Relaxed structures: P-6m2 ZrTe(11-20) on R-3m AgInO2(11-20)

3 cells of ZrTe(11-20) on 2 of AgInO2(11-20), with [1-101] along [2-201]; the film is strained by −2.4% and −3.9% in the plane and +3.3% along its normal. The learned potential PET-MAD placed the film on the substrate, for up to three pairs of terminations. DFT then relaxed up to 6 Å on each side of the interface, with the rest of the substrate held and the rest of the film rigid, and the same atoms of each slab alone.

The slab of R-3m AgInO2(11-20) alone (28 Ag, 28 In and 56 O atoms), relaxed in r2SCAN+rVV10:
112
Lattice="-3.7822 6.3041 0 -7.5644 -6.3041 0 0 0 34.56" pbc="T T F"
O -8.327 -2.1 6.647
O -2.654 -2.1 6.647
O -8.693 2.076 6.659
O -3.019 2.076 6.659
In -6.619 -3.165 6.787
In -4.728 3.139 6.787
Ag -8.507 -0.012 6.852
Ag -2.834 -0.012 6.852
In -7.564 3.145 8.19
In -1.891 3.145 8.19
O -7.613 -4.258 8.341
O -5.626 -2.06 8.333
O -5.722 2.046 8.341
O -3.735 4.244 8.333
Ag -5.672 -0.006 8.452
Ag -3.781 6.298 8.452
In -6.618 -3.155 9.942
O -8.508 -2.087 9.907
O -2.835 -2.087 9.907
Ag -8.505 -0.002 9.935
Ag -2.832 -0.002 9.935
O -8.51 2.082 9.911
O -2.836 2.082 9.911
In -4.727 3.149 9.942
O -7.564 -4.23 11.549
In -3.782 -3.152 11.549
O -5.673 -2.075 11.549
Ag -5.673 0 11.549
Ag 0 0 11.549
O -5.673 2.074 11.549
In -1.891 3.152 11.549
O -3.782 4.23 11.549
In -6.619 -3.152 13.186
O -8.51 -2.075 13.186
O -2.837 -2.075 13.186
Ag -8.51 0 13.186
Ag -2.837 0 13.186
O -8.51 2.074 13.186
O -2.837 2.074 13.186
In -4.728 3.152 13.186
O -7.564 -4.23 14.824
In -3.782 -3.152 14.824
O -5.673 -2.075 14.824
Ag -5.673 0 14.824
Ag 0 0 14.824
O -5.673 2.074 14.824
In -1.891 3.152 14.824
O -3.782 4.23 14.824
In -6.619 -3.152 16.462
O -8.51 -2.075 16.462
O -2.837 -2.075 16.462
Ag -8.51 0 16.462
Ag -2.837 0 16.462
O -8.51 2.074 16.462
O -2.837 2.074 16.462
In -4.728 3.152 16.462
O -7.564 -4.23 18.1
In -3.782 -3.152 18.1
O -5.673 -2.075 18.1
Ag -5.673 0 18.1
Ag 0 0 18.1
O -5.673 2.074 18.1
In -1.891 3.152 18.1
O -3.782 4.23 18.1
In -6.619 -3.152 19.737
O -8.51 -2.075 19.737
O -2.837 -2.075 19.737
Ag -8.51 0 19.737
Ag -2.837 0 19.737
O -8.51 2.074 19.737
O -2.837 2.074 19.737
In -4.728 3.152 19.737
O -7.564 -4.23 21.375
In -3.782 -3.152 21.375
O -5.673 -2.075 21.375
Ag -5.673 0 21.375
Ag 0 0 21.375
O -5.673 2.074 21.375
In -1.891 3.152 21.375
O -3.782 4.23 21.375
In -6.619 -3.152 23.013
O -8.51 -2.075 23.013
O -2.837 -2.075 23.013
Ag -8.51 0 23.013
Ag -2.837 0 23.013
O -8.51 2.074 23.013
O -2.837 2.074 23.013
In -4.728 3.152 23.013
Ag -7.564 -6.303 24.63
In -3.783 -3.151 24.618
Ag -5.673 0.001 24.63
In -1.891 3.153 24.618
O -7.563 -4.218 24.663
O -5.675 -2.083 24.661
O -5.672 2.085 24.662
O -3.784 4.221 24.66
Ag -8.509 0.002 26.125
Ag -2.836 0.002 26.125
O -8.468 -2.049 26.232
O -2.795 -2.049 26.232
O -8.551 2.053 26.233
O -2.878 2.053 26.233
In -6.619 -3.149 26.373
In -4.728 3.155 26.373
Ag -7.565 -6.3 27.684
Ag -5.673 0.004 27.684
In -9.456 -3.148 27.771
In -3.783 -3.148 27.771
O -7.748 -4.211 27.913
O -5.491 -2.086 27.914
O -5.857 2.094 27.913
O -3.6 4.218 27.914

The strained slab of P-6m2 ZrTe(11-20) alone (21 Te and 21 Zr atoms), relaxed in r2SCAN+rVV10:
42
Lattice="-3.7822 6.3041 0 -7.5644 -6.3041 0 0 0 25.6" pbc="T T F"
Te -8.185 0.008 6.526
Te -4.403 0.008 6.526
Te -0.621 0.008 6.526
Zr -6.292 -4.297 7.361
Zr -6.292 2.007 7.361
Zr -2.51 2.007 7.361
Zr -10.082 -0.628 8.844
Zr -6.3 -0.628 8.844
Zr -2.518 -0.628 8.844
Te -8.187 -2.809 8.878
Te -4.405 -2.808 8.878
Te -4.405 3.495 8.878
Zr -6.294 -3.829 10.83
Te -8.181 0.311 10.846
Te -4.399 0.311 10.846
Te -0.617 0.311 10.846
Zr -6.294 2.475 10.83
Zr -2.511 2.475 10.83
Te -8.185 -2.83 12.8
Te -4.402 -2.83 12.8
Zr -10.076 -0.675 12.801
Zr -6.293 -0.675 12.801
Zr -2.511 -0.675 12.801
Te -4.402 3.474 12.8
Zr -6.293 -3.853 14.734
Zr -6.293 2.451 14.734
Zr -2.511 2.451 14.734
Te -8.185 0.299 14.775
Te -4.403 0.299 14.775
Te -0.62 0.299 14.775
Te -8.186 -2.826 16.668
Te -4.404 -2.826 16.668
Te -4.404 3.478 16.668
Zr -10.074 -0.624 16.808
Zr -6.292 -0.624 16.808
Zr -2.51 -0.624 16.808
Zr -6.297 -4.213 18.264
Zr -6.297 2.091 18.264
Zr -2.515 2.091 18.264
Te -8.185 0.056 19.069
Te -4.403 0.056 19.069
Te -0.621 0.056 19.069
